Relaxed structures from a DFT study of a Si vacancy near the interface of pseudomorphic Si0.5Ge0.5 on Si(001)

They can include metastable forms and reference structures, such as a clean host or a free molecule. Learned potentials proposed many of the starting structures, and made any amorphous part.

A periodic cell (Ge120Si359), relaxed in HSE06:
479
Lattice="12.174 12.174 0 -12.174 12.174 0 0 0 33.1968" pbc="T T T"
Si -0.584 1.818 0.676
Ge -1.831 5.473 0.669
Ge 1.832 6.67 0.717
Si -6.71 7.97 0.688
Si 5.463 7.968 0.689
Ge -3.059 9.165 0.704
Ge 9.113 9.164 0.702
Ge 0.626 10.312 0.701
Si -7.906 11.573 0.726
Si 4.266 11.575 0.728
Ge -4.268 12.771 0.692
Ge 7.906 12.771 0.692
Si -0.585 13.994 0.674
Si -9.13 15.194 0.733
Si 3.042 15.196 0.732
Si -5.504 16.44 0.673
Si 6.671 16.441 0.67
Ge -1.833 17.645 0.667
Ge 1.832 18.844 0.716
Ge 0.627 22.485 0.7
Ge -1.178 3.629 2.1
Si 2.412 4.814 2.112
Ge -6.1 6.113 2.051
Ge 6.071 6.111 2.053
Ge -2.388 7.32 2.132
Si 1.227 8.497 2.124
Si -7.28 9.767 2.096
Si 4.892 9.766 2.096
Si -3.697 10.964 2.128
Si 8.476 10.963 2.127
Ge -12.149 12.195 2.113
Ge 0.023 12.197 2.112
Si -8.522 13.38 2.112
Si 3.65 13.383 2.113
Ge -4.928 14.627 2.11
Ge 7.246 14.629 2.109
Ge -1.18 15.802 2.099
Si 2.411 16.989 2.112
Ge -2.39 19.492 2.13
Si 1.228 20.671 2.124
Si 0.626 4.259 3.521
Ge 4.227 5.474 3.501
Ge -4.278 6.735 3.528
Si -0.537 7.882 3.521
Ge -9.117 9.153 3.508
Ge 3.055 9.152 3.509
Si -5.494 10.367 3.513
Si 6.679 10.364 3.511
Ge -1.858 11.561 3.511
Ge 10.315 11.557 3.51
Si -10.309 12.79 3.516
Si 1.861 12.791 3.516
Si -6.734 13.962 3.52
Si 5.44 13.966 3.518
Ge -3.051 15.216 3.524
Ge 9.124 15.219 3.523
Si 0.624 16.432 3.52
Ge 4.229 17.651 3.497
Ge -4.278 18.903 3.528
Si -0.538 20.053 3.517
Ge 1.225 2.43 4.944
Si 0.025 6.066 4.886
Si 3.644 7.306 4.899
Si -4.891 8.57 4.897
Si 7.282 8.564 4.895
Ge -1.181 9.705 4.907
Si -9.705 11.008 4.905
Si 2.463 11.007 4.904
Si -6.095 12.173 4.903
Si 6.077 12.173 4.898
Ge 1.218 14.603 4.945
Ge -7.316 15.79 4.945
Ge 4.858 15.795 4.942
Si 0.021 18.239 4.884
Si 3.648 19.482 4.897
Ge -1.18 21.874 4.905
Ge -3.681 4.878 4.966
Ge -2.455 13.388 4.997
Ge 9.722 13.388 4.993
Ge -3.681 17.046 4.968
Ge -1.78 5.483 6.346
Ge 1.843 6.661 6.314
Ge -6.704 7.91 6.291
Ge 5.471 7.901 6.288
Ge -3.054 9.098 6.323
Ge 0.643 10.423 6.34
Si -7.908 11.601 6.282
Si 4.262 11.599 6.274
Si -4.331 12.793 6.335
Si 7.843 12.793 6.326
Ge -1.779 17.647 6.348
Ge 1.843 18.836 6.304
Ge -3.053 21.26 6.32
Ge 0.647 22.597 6.333
Si -0.597 1.819 6.375
Si 3.035 3.058 6.372
Si -0.602 13.99 6.382
Si 3.032 15.233 6.365
Si -5.492 16.386 6.356
Si 6.68 16.398 6.353
Si -1.179 3.631 7.722
Ge 1.199 8.523 7.741
Ge -7.325 9.783 7.708
Ge 4.846 9.777 7.695
Ge -3.627 10.992 7.731
Ge 8.549 10.987 7.715
Ge 3.651 13.391 7.74
Si -4.915 14.588 7.726
Si 7.257 14.593 7.71
Si -1.182 15.799 7.734
Si 2.456 17.029 7.743
Ge -6.097 18.219 7.75
Ge 1.208 20.697 7.731
Si 0.011 0.043 7.781
Si 2.464 4.854 7.752
Si -2.453 7.287 7.754
Si 0.002 12.215 7.793
Ge -8.514 13.392 7.752
Ge 6.077 18.232 7.753
Si -2.453 19.448 7.757
Si -4.252 6.708 9.115
Ge 6.697 10.367 9.14
Si 10.384 11.546 9.129
Si 5.478 14.046 9.136
Ge -3.045 15.186 9.088
Ge 9.128 15.195 9.065
Si 4.232 17.629 9.145
Si -4.255 18.855 9.114
Ge 0.629 4.245 9.161
Si 4.244 5.444 9.16
Ge -0.651 7.902 9.191
Ge 3.033 9.149 9.181
Ge -9.145 9.157 9.188
Ge -5.477 10.376 9.163
Si -1.795 11.547 9.154
Si -10.355 12.796 9.163
Si 1.816 12.799 9.163
Si -6.69 14.045 9.16
Ge 0.633 16.412 9.166
Ge -0.637 20.067 9.174
Ge -3.652 4.885 10.496
Ge 7.306 8.484 10.543
Si -9.782 11.004 10.547
Si 2.396 10.999 10.53
Ge 9.738 13.357 10.53
Si 4.819 15.826 10.516
Ge -3.659 17.044 10.525
Si -1.249 21.92 10.532
Si 1.271 2.42 10.569
Si 0.035 6.077 10.576
Ge 3.659 7.264 10.593
Ge -4.861 8.501 10.573
Si -1.263 9.751 10.567
Ge -6.069 12.243 10.594
Ge 6.107 12.241 10.558
Ge -2.434 13.355 10.568
Si 1.273 14.59 10.583
Si -7.341 15.82 10.55
Si 0.042 18.249 10.573
Ge 3.654 19.441 10.593
Si 9.131 9.157 11.911
Ge 0.588 10.366 11.943
Ge 4.213 11.61 11.933
Ge 6.656 16.429 11.906
Ge 0.57 22.538 11.946
Ge -0.571 1.805 11.952
Si 3.048 3.051 11.968
Ge -1.81 5.486 11.954
Si 1.821 6.636 11.985
Si -6.685 7.887 11.977
Si 5.498 7.89 11.975
Si -3.051 9.178 11.977
Ge -7.97 11.609 11.965
Si -4.237 12.796 12.03
Si 7.937 12.796 11.985
Ge -0.561 13.979 11.986
Si 3.063 15.229 11.967
Ge -5.507 16.405 11.972
Ge -1.8 17.666 11.954
Si 1.821 18.811 11.992
Ge -7.29 9.729 13.35
Ge 4.889 9.748 13.331
Si 8.571 10.948 13.283
Si 3.666 13.429 13.347
Si 7.323 14.636 13.303
Ge -1.223 3.631 13.406
Si 2.423 4.84 13.38
Ge 6.055 6.091 13.434
Ge -2.482 7.33 13.385
Ge 1.228 8.493 13.354
Si -3.606 10.979 13.373
Si 0.003 12.152 13.402
Si 12.131 12.164 13.385
Si -8.545 13.437 13.368
Si -4.846 14.603 13.395
Ge -1.212 15.83 13.422
Si 2.447 17.019 13.385
Ge 6.062 18.25 13.414
Ge -2.486 19.521 13.364
Ge 1.204 20.664 13.362
Ge 6.767 10.411 14.733
Si 10.301 11.566 14.726
Ge 5.53 14.002 14.742
Si 9.064 15.207 14.745
Si 0.614 4.256 14.771
Si 4.202 5.452 14.806
Si -4.266 6.631 14.814
Ge -0.623 7.948 14.816
Ge 3.087 9.094 14.804
Ge -5.436 10.368 14.782
Si -1.804 11.564 14.769
Ge -10.377 12.783 14.751
Ge 1.858 12.801 14.753
Ge -6.705 14.002 14.788
Si -3.078 15.253 14.793
Si 0.638 16.458 14.776
Si 4.24 17.603 14.817
Si -4.267 18.871 14.811
Ge -0.662 20.147 14.829
Ge 3.065 21.24 14.808
Si 6.517 12.325 16.144
Ge 9.27 13.245 16.12
Ge 1.058 2.408 16.206
Si -3.665 4.802 16.177
Ge 0.005 6.059 16.203
Si 3.661 7.258 16.207
Ge -4.831 8.48 16.201
Ge 7.323 8.556 16.203
Si -1.167 9.808 16.198
Ge -9.747 10.943 16.21
Ge 2.614 11.014 16.215
Si -6.094 12.17 16.204
Ge -2.447 13.403 16.167
Ge 1.236 14.65 16.203
Si -7.37 15.828 16.186
Si 4.912 15.803 16.188
Si -3.684 17.057 16.176
Ge -0.004 18.26 16.203
Si 3.672 19.405 16.206
Si -1.28 22.01 16.199
Si -0.893 1.739 17.546
Si 4.576 11.669 17.546
Si -5.521 16.444 17.537
Si 2.985 3.013 17.566
Si -1.863 5.43 17.562
Si 1.848 6.697 17.586
Si -6.674 7.802 17.577
Si 5.464 7.919 17.57
Si -2.977 9.145 17.572
Si 9.059 9.412 17.616
Si 0.68 10.402 17.564
Si -7.885 11.533 17.581
Si -4.286 12.776 17.569
Si -0.621 14.045 17.581
Si 3.108 15.222 17.577
Si 6.781 16.181 17.58
Si -1.897 17.723 17.571
Si 1.849 18.871 17.589
Si 0.551 22.538 17.575
Si -1.276 3.606 18.93
Si 2.428 4.853 18.933
Si 6.08 6.094 18.92
Si -2.418 7.287 18.911
Si 1.231 8.544 18.917
Si -7.288 9.673 18.918
Si 4.916 9.777 18.918
Si -3.647 10.954 18.923
Si 0.013 12.207 18.924
Si 12.103 12.185 18.928
Si -8.53 13.372 18.922
Si 3.73 13.392 18.924
Si -4.888 14.621 18.906
Si -1.25 15.883 18.927
Si 2.457 17.037 18.934
Si 6.143 18.104 18.916
Si -2.484 19.628 18.907
Si 1.201 20.707 18.918
Si 8.375 11.372 18.992
Si 7.431 14.206 18.979
Si 0.584 4.234 20.264
Si 4.259 5.475 20.283
Si -4.249 6.668 20.271
Si -0.596 7.907 20.272
Si 3.062 9.166 20.263
Si -5.474 10.325 20.276
Si 6.699 10.39 20.326
Si -1.819 11.574 20.276
Si 10.306 11.604 20.328
Si -10.38 12.788 20.262
Si 1.863 12.787 20.261
Si -6.705 14.004 20.276
Si 5.516 13.97 20.332
Si -3.062 15.23 20.277
Si 9.116 15.164 20.327
Si 0.607 16.444 20.273
Si 4.287 17.628 20.291
Si -4.266 18.903 20.272
Si -0.626 20.103 20.278
Si 3.037 21.302 20.274
Si 1.214 2.432 21.643
Si -3.661 4.853 21.648
Si -0.001 6.073 21.626
Si 3.657 7.322 21.621
Si -4.868 8.499 21.633
Si -1.22 9.735 21.629
Si -9.754 10.961 21.624
Si 2.434 10.966 21.644
Si -6.091 12.166 21.623
Si -2.438 13.399 21.631
Si 1.23 14.611 21.622
Si -7.302 15.829 21.644
Si -3.654 17.065 21.63
Si -0.005 18.269 21.632
Si 3.659 19.472 21.629
Si -1.241 21.919 21.645
Si 7.314 8.538 21.653
Si 6.052 12.161 21.72
Si 9.765 13.402 21.726
Si 4.894 15.819 21.661
Si -0.582 1.836 23.049
Si 3.043 3.047 22.997
Si -1.822 5.467 22.996
Si 1.829 6.698 22.981
Si -6.697 7.91 22.996
Si 5.475 7.925 22.997
Si -3.044 9.12 22.991
Si 9.13 9.128 23.022
Si 0.602 10.347 22.992
Si -7.922 11.57 22.983
Si 4.229 11.56 23.049
Si -4.264 12.779 22.987
Si 7.909 12.779 23.037
Si -0.602 14 22.984
Si 3.047 15.213 22.998
Si -5.475 16.446 22.995
Si 6.701 16.438 23.026
Si -1.826 17.655 22.995
Si 1.827 18.871 22.989
Si 0.599 22.529 22.993
Si 1.212 8.518 24.349
Si -7.31 9.743 24.345
Si -3.656 10.951 24.347
Si -4.866 14.61 24.347
Si -1.213 15.825 24.349
Si 1.214 20.698 24.349
Si -1.208 3.664 24.382
Si 2.437 4.877 24.352
Si -6.09 6.093 24.37
Si 6.087 6.095 24.356
Si -2.435 7.297 24.354
Si 4.859 9.729 24.378
Si 8.521 10.952 24.384
Si -12.164 12.169 24.38
Si -0.006 12.175 24.353
Si -8.521 13.393 24.352
Si 3.636 13.399 24.38
Si 7.305 14.61 24.384
Si 2.435 17.045 24.352
Si -2.432 19.472 24.368
Si -3.038 3.045 25.734
Si 0.618 4.277 25.728
Si 4.261 5.479 25.715
Si -4.258 6.696 25.722
Si -0.611 7.912 25.716
Si -9.133 9.133 25.708
Si 3.031 9.121 25.723
Si -5.483 10.347 25.708
Si 6.689 10.341 25.731
Si -1.833 11.564 25.712
Si 10.351 11.564 25.734
Si -10.337 12.785 25.726
Si 1.81 12.788 25.726
Si -6.693 14.002 25.708
Si 5.472 14.002 25.73
Si -3.04 15.214 25.71
Si 0.608 16.439 25.714
Si 4.255 17.652 25.72
Si -4.261 18.867 25.722
Si -0.605 20.088 25.721
Si 1.223 2.442 27.078
Si -3.653 4.87 27.087
Si 0.001 6.097 27.088
Si 3.645 7.298 27.079
Si -4.872 8.524 27.073
Si 7.303 8.515 27.085
Si -1.222 9.74 27.075
Si -9.732 10.956 27.076
Si 2.429 10.957 27.073
Si -6.087 12.174 27.067
Si 6.082 12.172 27.082
Si -2.436 13.39 27.076
Si 9.743 13.392 27.091
Si 1.21 14.617 27.081
Si -7.301 15.825 27.072
Si 4.867 15.828 27.084
Si -3.652 17.036 27.076
Si 0.001 18.263 27.08
Si 3.645 19.481 27.071
Si -1.216 21.911 27.087
Si -0.6 1.83 28.441
Si 3.049 3.047 28.437
Si -1.826 5.48 28.444
Si 1.826 6.701 28.448
Si -6.7 7.907 28.427
Si 5.472 7.904 28.434
Si -3.049 9.134 28.437
Si 9.127 9.13 28.444
Si 0.607 10.352 28.433
Si -7.909 11.565 28.433
Si 4.254 11.564 28.435
Si -4.266 12.782 28.432
Si 7.908 12.782 28.441
Si -0.611 14.003 28.439
Si 3.04 15.221 28.44
Si -5.478 16.427 28.437
Si 6.694 16.432 28.444
Si -1.828 17.65 28.437
Si 1.826 18.875 28.44
Si 0.616 22.527 28.436
Si -1.212 3.652 29.802
Si 2.44 4.872 29.8
Si 6.079 6.078 29.794
Si -2.445 7.306 29.797
Si 1.217 8.535 29.798
Si -7.303 9.733 29.783
Si 4.866 9.733 29.785
Si -3.656 10.962 29.797
Si 8.518 10.96 29.801
Si -12.159 12.178 29.798
Si 0.01 12.179 29.796
Si -8.521 13.391 29.793
Si 3.647 13.392 29.795
Si -4.876 14.6 29.801
Si 7.298 14.602 29.805
Si -1.218 15.826 29.8
Si 2.439 17.05 29.798
Si 6.078 18.258 29.795
Si -2.444 19.474 29.797
Si 1.219 20.705 29.797
Si -0.615 7.92 31.144
Si -5.489 10.348 31.148
Si 6.682 10.348 31.149
Si -1.82 11.575 31.145
Si 10.357 11.574 31.145
Si -0.614 20.092 31.143
Si 0.621 4.253 31.157
Si 4.261 5.478 31.17
Si -4.276 6.697 31.155
Si -9.122 9.133 31.154
Si 3.049 9.135 31.157
Si -10.334 12.78 31.168
Si 1.835 12.78 31.168
Si -6.708 14.001 31.163
Si 5.463 14.002 31.164
Si -3.046 15.211 31.154
Si 9.132 15.211 31.155
Si 0.618 16.429 31.154
Si 4.26 17.654 31.169
Si -4.277 18.868 31.155
Si 1.238 2.433 32.531
Si -3.689 4.855 32.5
Si 0.006 6.092 32.482
Si 3.669 7.319 32.519
Si -4.896 8.524 32.509
Si 7.276 8.523 32.508
Si -1.22 9.748 32.494
Si -9.698 10.957 32.525
Si 2.474 10.959 32.527
Si -6.119 12.163 32.51
Si 6.054 12.164 32.511
Si -2.408 13.396 32.514
Si 9.768 13.395 32.516
Si 1.236 14.61 32.529
Si -7.329 15.819 32.536
Si 4.844 15.821 32.535
Si -3.692 17.027 32.501
Si 0.005 18.265 32.482
Si 3.669 19.494 32.519
Si -1.219 21.921 32.493

A periodic cell (Ge120Si359, charge -1, net moment 1 μB), relaxed in HSE06:
479
Lattice="12.174 12.174 0 -12.174 12.174 0 0 0 33.1968" pbc="T T T"
Si -0.584 1.818 0.676
Ge -1.832 5.472 0.668
Ge 1.831 6.669 0.718
Si -6.711 7.97 0.689
Si 5.46 7.968 0.689
Ge -3.061 9.165 0.704
Ge 9.113 9.164 0.703
Ge 0.626 10.311 0.701
Si -7.907 11.574 0.728
Si 4.265 11.573 0.728
Ge -4.269 12.772 0.693
Ge 7.906 12.772 0.692
Si -0.585 13.993 0.676
Si -9.132 15.195 0.733
Si 3.042 15.195 0.733
Si -5.506 16.44 0.671
Si 6.671 16.442 0.672
Ge -1.833 17.646 0.668
Ge 1.832 18.844 0.717
Ge 0.626 22.485 0.702
Ge -1.179 3.628 2.1
Si 2.411 4.814 2.113
Ge -6.102 6.114 2.053
Ge 6.069 6.111 2.053
Ge -2.39 7.32 2.132
Si 1.226 8.497 2.125
Si -7.281 9.766 2.098
Si 4.891 9.765 2.097
Si -3.699 10.964 2.129
Si 8.476 10.964 2.129
Ge -12.15 12.196 2.114
Ge 0.022 12.196 2.113
Si -8.523 13.381 2.114
Si 3.65 13.381 2.113
Ge -4.93 14.628 2.111
Ge 7.246 14.629 2.111
Ge -1.18 15.803 2.101
Si 2.412 16.989 2.112
Ge -2.39 19.492 2.131
Si 1.227 20.671 2.126
Si 0.625 4.258 3.522
Ge 4.226 5.473 3.503
Ge -4.279 6.735 3.531
Si -0.538 7.881 3.521
Ge -9.118 9.153 3.51
Ge 3.054 9.151 3.511
Si -5.495 10.367 3.515
Si 6.678 10.365 3.512
Ge -1.86 11.558 3.512
Ge 10.316 11.559 3.512
Si -10.311 12.791 3.518
Si 1.861 12.79 3.517
Si -6.735 13.964 3.522
Si 5.44 13.965 3.519
Ge -3.052 15.218 3.524
Ge 9.125 15.219 3.525
Si 0.625 16.433 3.521
Ge 4.227 17.652 3.5
Ge -4.28 18.905 3.528
Si -0.538 20.054 3.519
Ge 1.223 2.429 4.948
Si 0.023 6.066 4.887
Si 3.644 7.305 4.902
Si -4.892 8.57 4.901
Si 7.282 8.565 4.896
Ge -1.183 9.702 4.91
Si -9.707 11.008 4.907
Si 2.463 11.006 4.907
Si -6.097 12.173 4.906
Si 6.077 12.173 4.9
Ge 1.219 14.603 4.945
Ge -7.316 15.79 4.95
Ge 4.858 15.795 4.944
Si 0.023 18.24 4.886
Si 3.645 19.483 4.902
Ge -1.181 21.875 4.908
Ge -3.679 4.878 4.968
Ge -2.457 13.387 4.996
Ge 9.722 13.39 4.997
Ge -3.682 17.048 4.969
Ge 1.841 6.659 6.316
Ge -6.704 7.911 6.295
Ge 5.471 7.903 6.291
Ge -3.055 9.093 6.33
Ge 0.642 10.42 6.34
Si -7.911 11.601 6.285
Si 4.262 11.599 6.276
Si -4.331 12.792 6.337
Si 7.844 12.794 6.328
Ge -1.78 17.651 6.347
Ge 1.841 18.838 6.312
Ge -3.055 21.264 6.323
Ge 0.646 22.598 6.337
Si -0.598 1.821 6.382
Si 3.033 3.057 6.376
Ge -1.778 5.483 6.35
Si -0.604 13.991 6.378
Si 3.032 15.233 6.367
Si -5.491 16.389 6.361
Si 6.682 16.397 6.355
Si -1.179 3.634 7.73
Ge 1.196 8.519 7.742
Ge -7.329 9.784 7.712
Ge 4.849 9.779 7.699
Ge -3.627 10.991 7.734
Ge 8.547 10.989 7.721
Ge 3.654 13.393 7.743
Si -4.913 14.587 7.729
Si 7.259 14.593 7.714
Si -1.184 15.801 7.729
Si 2.458 17.028 7.747
Ge 1.2 20.7 7.741
Si 0.009 0.042 7.788
Si 2.461 4.852 7.757
Si -2.455 7.281 7.765
Si 0.002 12.217 7.787
Ge -8.519 13.391 7.757
Ge -6.096 18.222 7.755
Ge 6.081 18.231 7.754
Si -2.454 19.451 7.757
Si -4.252 6.694 9.129
Ge 6.696 10.373 9.148
Si 10.382 11.549 9.136
Si 5.483 14.043 9.141
Ge -3.041 15.185 9.09
Ge 9.129 15.196 9.073
Si 4.24 17.625 9.146
Si -4.252 18.861 9.118
Ge 0.629 4.245 9.175
Si 4.242 5.447 9.161
Ge -0.651 7.899 9.198
Ge 3.03 9.15 9.178
Ge -9.149 9.159 9.194
Ge -5.478 10.372 9.164
Si -1.791 11.549 9.152
Si -10.36 12.798 9.173
Si 1.814 12.8 9.157
Si -6.691 14.043 9.16
Ge 0.627 16.414 9.162
Ge -0.651 20.079 9.187
Ge -3.661 4.87 10.522
Ge 7.314 8.491 10.55
Si 2.398 11.002 10.522
Ge 9.737 13.359 10.536
Si -7.344 15.819 10.547
Si 4.831 15.825 10.522
Ge -3.658 17.045 10.523
Si 1.26 2.418 10.587
Si 0.035 6.079 10.593
Ge 3.663 7.269 10.593
Ge -4.86 8.496 10.575
Si -1.256 9.756 10.566
Si -9.789 11.005 10.555
Ge -6.066 12.241 10.594
Ge 6.104 12.242 10.573
Ge -2.423 13.356 10.571
Si 1.273 14.593 10.575
Si 0.035 18.252 10.569
Ge 3.658 19.439 10.588
Si -1.271 21.93 10.556
Ge 0.596 10.37 11.942
Ge 4.202 11.602 11.936
Ge -0.584 1.803 11.977
Si 3.047 3.053 11.97
Ge -1.811 5.479 11.97
Si 1.829 6.65 11.993
Si -6.682 7.876 11.979
Si 5.5 7.902 11.969
Si -3.046 9.186 11.969
Si 9.105 9.192 11.953
Ge -7.967 11.606 11.966
Si -4.231 12.797 12.026
Si 7.945 12.797 11.993
Ge -0.548 13.978 11.992
Si 3.066 15.224 11.95
Ge -5.509 16.405 11.965
Ge 6.659 16.384 11.95
Ge -1.804 17.672 11.956
Si 1.822 18.806 11.978
Ge 0.56 22.544 11.957
Ge -7.284 9.723 13.347
Ge 4.963 9.769 13.339
Si 8.493 10.969 13.346
Si 3.707 13.452 13.338
Ge 1.209 20.655 13.347
Ge -1.252 3.626 13.44
Si 2.423 4.846 13.38
Ge 6.051 6.093 13.417
Ge -2.471 7.347 13.38
Ge 1.257 8.515 13.369
Si -3.595 10.986 13.371
Si 0.031 12.153 13.414
Si 12.107 12.153 13.415
Si -8.545 13.435 13.367
Si -4.844 14.605 13.387
Si 7.278 14.569 13.367
Ge -1.209 15.834 13.419
Si 2.448 17.012 13.365
Ge 6.062 18.237 13.416
Ge -2.499 19.529 13.364
Ge -10.376 12.778 14.749
Ge 1.91 12.797 14.747
Si 0.613 4.261 14.769
Si 4.204 5.463 14.803
Si -4.259 6.654 14.798
Ge -0.608 7.964 14.81
Ge 3.14 9.124 14.798
Ge -5.428 10.379 14.774
Si -1.788 11.572 14.765
Si 10.27 11.55 14.76
Ge 5.573 13.705 14.829
Ge -6.703 14.009 14.782
Si 9.029 15.194 14.785
Si -3.082 15.267 14.785
Si 0.652 16.445 14.769
Si 4.242 17.55 14.805
Si -4.299 18.917 14.803
Ge -0.648 20.128 14.811
Ge 3.069 21.222 14.798
Ge 6.627 10.749 14.855
Ge 7.259 8.655 16.134
Si 4.912 15.702 16.129
Ge 1.107 2.425 16.204
Si -3.676 4.841 16.171
Ge 0.01 6.07 16.199
Si 3.67 7.274 16.202
Ge -4.814 8.501 16.197
Si -1.116 9.83 16.199
Ge -9.741 10.932 16.201
Ge 2.776 11.064 16.236
Si -6.091 12.179 16.198
Ge 9.399 13.282 16.194
Ge -2.442 13.411 16.161
Ge 1.252 14.635 16.196
Si -7.352 15.841 16.181
Si -3.689 17.082 16.16
Ge 0.01 18.244 16.193
Si 3.683 19.381 16.191
Si -1.267 21.968 16.193
Si 0.769 10.419 17.548
Si 6.671 16.403 17.532
Si -5.508 16.45 17.532
Si -0.806 1.769 17.556
Si 3.01 3.036 17.564
Si -1.864 5.448 17.552
Si 1.857 6.705 17.578
Si -6.695 7.885 17.562
Si 5.477 7.931 17.563
Si -2.947 9.164 17.564
Si 9.108 9.154 17.569
Si -7.892 11.564 17.572
Si 4.796 11.745 17.625
Si 7.379 12.593 17.604
Si -4.28 12.78 17.562
Si -0.6 14.013 17.572
Si 3.121 15.216 17.571
Si -1.866 17.637 17.556
Si 1.859 18.865 17.581
Si 0.557 22.523 17.566
Si -1.267 3.628 18.92
Si 2.432 4.866 18.929
Si 6.085 6.099 18.913
Si -2.413 7.302 18.907
Si 1.247 8.55 18.91
Si -7.302 9.723 18.914
Si 4.923 9.771 18.937
Si 8.445 10.948 18.943
Si -3.639 10.96 18.918
Si 0.035 12.187 18.918
Si 12.123 12.175 18.919
Si -8.53 13.391 18.919
Si 3.729 13.401 18.946
Si -4.883 14.623 18.901
Si 7.236 14.57 18.919
Si -1.23 15.828 18.924
Si 2.462 17.032 18.926
Si 6.091 18.234 18.912
Si -2.445 19.484 18.904
Si 1.208 20.697 18.913
Si 0.586 4.248 20.261
Si 4.264 5.48 20.279
Si -4.255 6.694 20.261
Si -0.587 7.916 20.263
Si -9.14 9.14 20.273
Si 3.065 9.163 20.27
Si -5.471 10.336 20.27
Si -1.806 11.569 20.269
Si 10.3 11.571 20.275
Si -10.375 12.787 20.261
Si 1.864 12.785 20.27
Si -6.701 14.007 20.273
Si -3.055 15.213 20.276
Si 9.086 15.187 20.269
Si 0.615 16.434 20.269
Si 4.27 17.657 20.296
Si -4.261 18.865 20.279
Si -0.617 20.077 20.271
Si 6.705 10.294 20.361
Si 5.469 14.049 20.363
Si 1.206 2.435 21.631
Si -3.665 4.861 21.624
Si 0.002 6.083 21.624
Si 3.66 7.318 21.626
Si -4.867 8.513 21.632
Si -1.213 9.736 21.627
Si -9.755 10.965 21.627
Si 2.441 10.965 21.646
Si -6.087 12.171 21.622
Si -2.431 13.388 21.631
Si 9.72 13.389 21.648
Si 1.232 14.61 21.629
Si -7.304 15.83 21.64
Si -3.653 17.04 21.638
Si 0.002 18.257 21.634
Si 3.649 19.489 21.637
Si -1.24 21.909 21.624
Si 7.315 8.48 21.693
Si 6.086 12.172 21.66
Si 4.862 15.863 21.7
Si -0.618 1.827 22.995
Si 3.037 3.045 22.989
Si -1.83 5.474 22.98
Si 1.83 6.698 22.983
Si -6.696 7.918 22.996
Si 5.471 7.896 23.02
Si -3.04 9.126 22.989
Si 0.608 10.349 22.993
Si -7.919 11.571 22.983
Si 4.26 11.568 23.014
Si -4.26 12.775 22.988
Si 7.907 12.778 23.019
Si -0.602 13.999 22.988
Si 3.029 15.229 23.021
Si -5.478 16.432 23.001
Si 6.704 16.455 23.025
Si -1.823 17.647 22.996
Si 1.823 18.874 22.997
Si -3.033 21.29 23.022
Si 0.592 22.525 22.984
Si 2.434 4.872 24.349
Si -2.435 7.299 24.349
Si 1.215 8.519 24.349
Si -7.308 9.746 24.347
Si -8.525 13.394 24.347
Si -1.22 3.656 24.353
Si -6.086 6.103 24.373
Si 4.867 9.735 24.364
Si 8.522 10.95 24.37
Si -3.653 10.951 24.351
Si -0.003 12.174 24.354
Si 12.166 12.174 24.353
Si 3.647 13.396 24.366
Si -4.867 14.602 24.352
Si 7.305 14.613 24.369
Si -1.213 15.822 24.355
Si 2.424 17.054 24.371
Si -6.092 18.247 24.373
Si -2.425 19.466 24.372
Si 1.208 20.701 24.35
Si -3.04 3.045 25.722
Si 0.606 4.267 25.71
Si 4.255 5.467 25.723
Si -4.256 6.702 25.724
Si -0.611 7.912 25.712
Si -9.135 9.135 25.706
Si 3.038 9.127 25.715
Si -5.482 10.347 25.71
Si 6.693 10.342 25.723
Si -1.83 11.565 25.714
Si 10.347 11.565 25.724
Si -10.352 12.786 25.707
Si 1.82 12.786 25.719
Si -6.697 13.997 25.709
Si 5.476 14.003 25.722
Si -3.041 15.211 25.714
Si 0.601 16.442 25.726
Si 4.258 17.656 25.722
Si -4.259 18.862 25.723
Si -0.605 20.086 25.727
Si 1.217 2.44 27.069
Si -3.652 4.869 27.081
Si -0.002 6.09 27.077
Si 3.646 7.3 27.073
Si -4.871 8.526 27.077
Si 7.303 8.515 27.08
Si -1.221 9.739 27.074
Si -9.741 10.961 27.066
Si 2.431 10.957 27.071
Si -6.09 12.173 27.069
Si 6.084 12.173 27.076
Si -2.435 13.389 27.078
Si 9.74 13.393 27.083
Si 1.215 14.614 27.078
Si -7.305 15.817 27.078
Si 4.869 15.828 27.081
Si -3.652 17.034 27.08
Si -0.002 18.264 27.09
Si 3.645 19.484 27.072
Si -1.219 21.914 27.084
Si -0.603 1.829 28.436
Si 3.042 3.042 28.435
Si -1.827 5.478 28.439
Si 1.823 6.699 28.438
Si -6.701 7.909 28.428
Si 5.472 7.903 28.431
Si -3.048 9.136 28.439
Si 9.125 9.131 28.442
Si 0.608 10.352 28.43
Si -7.916 11.565 28.428
Si 4.256 11.565 28.432
Si -4.268 12.782 28.433
Si 7.908 12.783 28.436
Si -0.607 14.001 28.438
Si 3.043 15.221 28.438
Si -5.48 16.426 28.439
Si 6.696 16.431 28.441
Si -1.83 17.65 28.443
Si 1.827 18.875 28.443
Si 0.613 22.528 28.432
Si -1.214 3.651 29.798
Si 2.438 4.872 29.794
Si 6.078 6.078 29.794
Si -2.445 7.304 29.795
Si 1.216 8.531 29.793
Si -7.307 9.735 29.781
Si 4.866 9.733 29.782
Si -3.656 10.963 29.798
Si 8.517 10.961 29.799
Si -12.161 12.178 29.796
Si 0.01 12.177 29.796
Si -8.526 13.389 29.792
Si 3.649 13.391 29.794
Si -4.877 14.599 29.803
Si 7.298 14.602 29.803
Si -1.216 15.823 29.801
Si 2.44 17.049 29.799
Si 6.078 18.257 29.793
Si -2.447 19.476 29.799
Si 1.218 20.707 29.796
Si -0.615 7.919 31.142
Si -5.492 10.349 31.147
Si 6.681 10.348 31.148
Si -1.82 11.575 31.146
Si 10.355 11.574 31.144
Si -0.615 20.093 31.143
Si 0.62 4.253 31.154
Si 4.258 5.478 31.167
Si -4.277 6.696 31.154
Si -9.124 9.134 31.154
Si 3.048 9.133 31.153
Si -10.337 12.778 31.169
Si 1.836 12.779 31.167
Si -6.711 14 31.163
Si 5.464 14.001 31.164
Si -3.045 15.209 31.154
Si 9.131 15.21 31.154
Si 0.62 16.428 31.154
Si 4.261 17.654 31.169
Si -4.279 18.868 31.156
Si 1.237 2.434 32.53
Si -3.69 4.854 32.499
Si 0.005 6.091 32.482
Si 3.667 7.318 32.517
Si -4.898 8.524 32.508
Si 7.274 8.523 32.509
Si -1.221 9.747 32.493
Si -9.7 10.957 32.527
Si 2.473 10.958 32.525
Si -6.121 12.164 32.51
Si 6.053 12.164 32.511
Si -2.408 13.395 32.516
Si 9.767 13.395 32.515
Si 1.236 14.608 32.53
Si -7.331 15.82 32.534
Si 4.845 15.821 32.536
Si -3.692 17.027 32.501
Si 0.005 18.265 32.482
Si 3.669 19.494 32.519
Si -1.22 21.921 32.494
